Relaxed structures: P213 PtAl(100) on Fm-3m Cu(110)

3 cells of PtAl(100) on 8 of Cu(110), with [011] along [001]; the film is strained by +3.7% and −2.3% in the plane and −0.5% along its normal. The learned potential PET-MAD placed the film on the substrate, for up to three pairs of terminations. DFT then relaxed up to 6 Å on each side of the interface, with the rest of the substrate held and the rest of the film rigid, and the same atoms of each slab alone.

The interface (30 Al, 80 Cu and 30 Pt atoms), relaxed in r2SCAN+rVV10:
140
Lattice="0 7.1388 0 -10.0957 -3.5694 0 0 0 38.4" pbc="T T F"
Cu -8.83 -1.787 7.598
Cu -6.306 -1.787 7.598
Cu -8.83 1.783 7.598
Cu -6.306 1.783 7.598
Cu -3.782 1.783 7.598
Cu -1.258 1.783 7.598
Cu -3.782 5.352 7.598
Cu -1.258 5.352 7.598
Cu -10.092 -0.002 8.733
Cu -7.568 -0.002 8.733
Cu -5.044 -0.002 8.733
Cu -2.52 -0.002 8.733
Cu -10.092 3.568 8.733
Cu -7.568 3.568 8.733
Cu -5.044 3.568 8.733
Cu -2.52 3.568 8.733
Cu -8.829 -1.784 10.03
Cu -6.305 -1.785 10.03
Cu -8.829 1.785 10.03
Cu -6.305 1.785 10.03
Cu -3.781 1.785 10.03
Cu -1.257 1.785 10.03
Cu -3.781 5.354 10.03
Cu -1.257 5.354 10.03
Cu -10.094 -3.569 11.266
Cu -10.094 0 11.266
Cu -7.57 0 11.266
Cu -5.046 0 11.266
Cu -2.523 0 11.266
Cu -7.57 3.569 11.266
Cu -5.046 3.569 11.266
Cu -2.523 3.569 11.266
Cu -8.834 -1.785 12.504
Cu -6.31 -1.785 12.504
Cu -8.834 1.785 12.504
Cu -6.31 1.785 12.504
Cu -3.786 1.785 12.504
Cu -1.262 1.785 12.504
Cu -3.786 5.354 12.504
Cu -1.262 5.354 12.504
Cu -0.003 0.002 13.723
Cu -7.566 0 13.756
Cu -5.048 0.001 13.774
Cu -2.526 0.002 13.778
Cu -7.57 3.563 13.774
Cu -5.046 3.565 13.776
Cu -2.532 3.568 13.757
Cu 0 3.564 13.768
Cu -8.822 -1.783 14.984
Cu -6.3 -1.803 15.038
Cu -8.829 1.765 15.027
Cu -6.314 1.782 15.025
Cu -3.784 1.779 15.032
Cu -1.27 1.8 15.026
Cu -1.265 5.346 14.977
Cu -3.798 5.36 15.035
Cu -0.002 0.003 16.135
Cu -7.559 -0.032 16.242
Cu -2.534 3.587 16.242
Cu -10.087 -0.015 16.303
Cu -5.046 0.018 16.296
Cu -2.521 0.01 16.306
Cu -7.569 3.543 16.312
Cu -5.048 3.538 16.299
Cu -1.222 5.36 17.427
Cu -8.853 -1.834 17.457
Cu -6.282 -1.837 17.585
Cu -8.799 1.718 17.591
Cu -6.342 1.748 17.569
Cu -3.731 1.805 17.582
Cu -1.277 1.824 17.6
Cu -3.828 5.398 17.564
Cu -10.086 3.546 18.46
Cu -7.665 -0.192 18.669
Cu -2.441 3.787 18.657
Cu -2.479 -0.072 18.825
Cu -4.997 0.152 18.799
Cu -5.048 3.463 18.794
Cu -7.546 3.549 18.877
Cu -0.002 3.537 18.877
Pt -6.22 -1.441 20.373
Al -0.54 1.226 20.363
Al -7.133 1.265 20.389
Pt -2.914 2.102 20.366
Pt -9.484 2.213 20.404
Al -3.845 4.865 20.365
Al -1.214 4.055 21.138
Pt -8.953 -0.623 21.208
Pt -2.169 -0.65 21.317
Al -4.56 0.452 21.278
Pt -5.584 2.963 21.294
Al -7.965 4.088 21.288
Al -6.87 -0.619 22.747
Al -3.493 2.951 22.742
Pt -7.882 1.821 22.807
Pt -1.174 1.852 22.769
Pt -4.538 5.405 22.796
Al -0.102 6.514 22.768
Al -9.594 0.063 23.643
Pt -8.569 -2.378 23.681
Al -2.857 0.055 23.684
Pt -5.189 1.173 23.675
Al -6.233 3.634 23.684
Pt -1.828 4.724 23.653
Pt -6.256 -1.305 25.186
Al -7.295 1.12 25.199
Al -0.57 1.129 25.19
Pt -9.623 2.258 25.186
Pt -2.891 2.265 25.179
Al -3.925 4.695 25.193
Pt -8.97 -0.657 26.08
Pt -2.24 -0.657 26.08
Al -4.556 0.471 26.083
Pt -5.605 2.913 26.08
Al -7.922 4.041 26.083
Al -1.191 4.041 26.083
Al -6.881 -0.633 27.602
Pt -7.909 1.818 27.579
Pt -1.178 1.818 27.579
Al -3.516 2.937 27.602
Pt -4.543 5.388 27.579
Al -0.151 6.506 27.602
Pt -8.591 -2.413 28.427
Pt -5.226 1.156 28.427
Pt -1.86 4.725 28.427
Al -9.616 0.076 28.49
Al -2.886 0.076 28.49
Al -6.251 3.645 28.49
Pt -6.288 -1.275 30.007
Pt -9.653 2.294 30.007
Pt -2.922 2.294 30.007
Al -7.327 1.171 30.127
Al -0.596 1.171 30.127
Al -3.961 4.741 30.127
Pt -9.007 -0.664 30.79
Pt -2.277 -0.664 30.79
Al -4.55 0.449 30.824
Pt -5.642 2.906 30.79
Al -7.915 4.018 30.824
Al -1.185 4.018 30.824

The strained slab of P213 PtAl(100) alone (30 Al and 30 Pt atoms), relaxed in r2SCAN+rVV10:
60
Lattice="0 7.1388 0 -10.0957 -3.5694 0 0 0 24" pbc="T T F"
Al -7.234 1.061 6.828
Al -0.503 1.061 6.828
Al -3.869 4.631 6.828
Pt -6.19 -1.282 6.878
Pt -9.555 2.287 6.878
Pt -2.825 2.287 6.878
Al -4.54 0.52 7.528
Al -7.905 4.089 7.528
Al -1.175 4.089 7.528
Pt -8.99 -0.647 7.605
Pt -2.259 -0.647 7.605
Pt -5.624 2.923 7.605
Al -6.875 -0.619 9.172
Pt -7.872 1.822 9.208
Pt -1.141 1.822 9.208
Al -3.51 2.95 9.172
Pt -4.507 5.391 9.208
Al -0.145 6.519 9.172
Pt -8.525 -2.43 10.03
Al -9.572 0.032 10.034
Al -2.842 0.032 10.034
Pt -5.16 1.139 10.03
Al -6.207 3.601 10.034
Pt -1.794 4.709 10.03
Pt -6.239 -1.326 11.568
Al -7.269 1.106 11.577
Al -0.538 1.106 11.577
Pt -9.604 2.244 11.568
Pt -2.874 2.244 11.568
Al -3.903 4.675 11.577
Pt -8.953 -0.677 12.457
Pt -2.222 -0.677 12.457
Al -4.539 0.451 12.46
Pt -5.588 2.892 12.457
Al -7.904 4.02 12.46
Al -1.174 4.02 12.46
Al -6.864 -0.653 13.979
Pt -7.891 1.798 13.956
Pt -1.161 1.798 13.956
Al -3.498 2.916 13.979
Pt -4.526 5.367 13.956
Al -0.133 6.486 13.979
Pt -8.573 -2.434 14.804
Pt -5.208 1.135 14.804
Pt -1.843 4.705 14.804
Al -9.599 0.056 14.868
Al -2.869 0.056 14.868
Al -6.234 3.625 14.868
Pt -6.27 -1.295 16.384
Pt -9.635 2.274 16.384
Pt -2.905 2.274 16.384
Al -7.309 1.151 16.505
Al -0.579 1.151 16.505
Al -3.944 4.72 16.505
Pt -8.99 -0.684 17.167
Pt -2.259 -0.684 17.167
Al -4.533 0.428 17.202
Pt -5.625 2.885 17.167
Al -7.898 3.998 17.202
Al -1.167 3.998 17.202
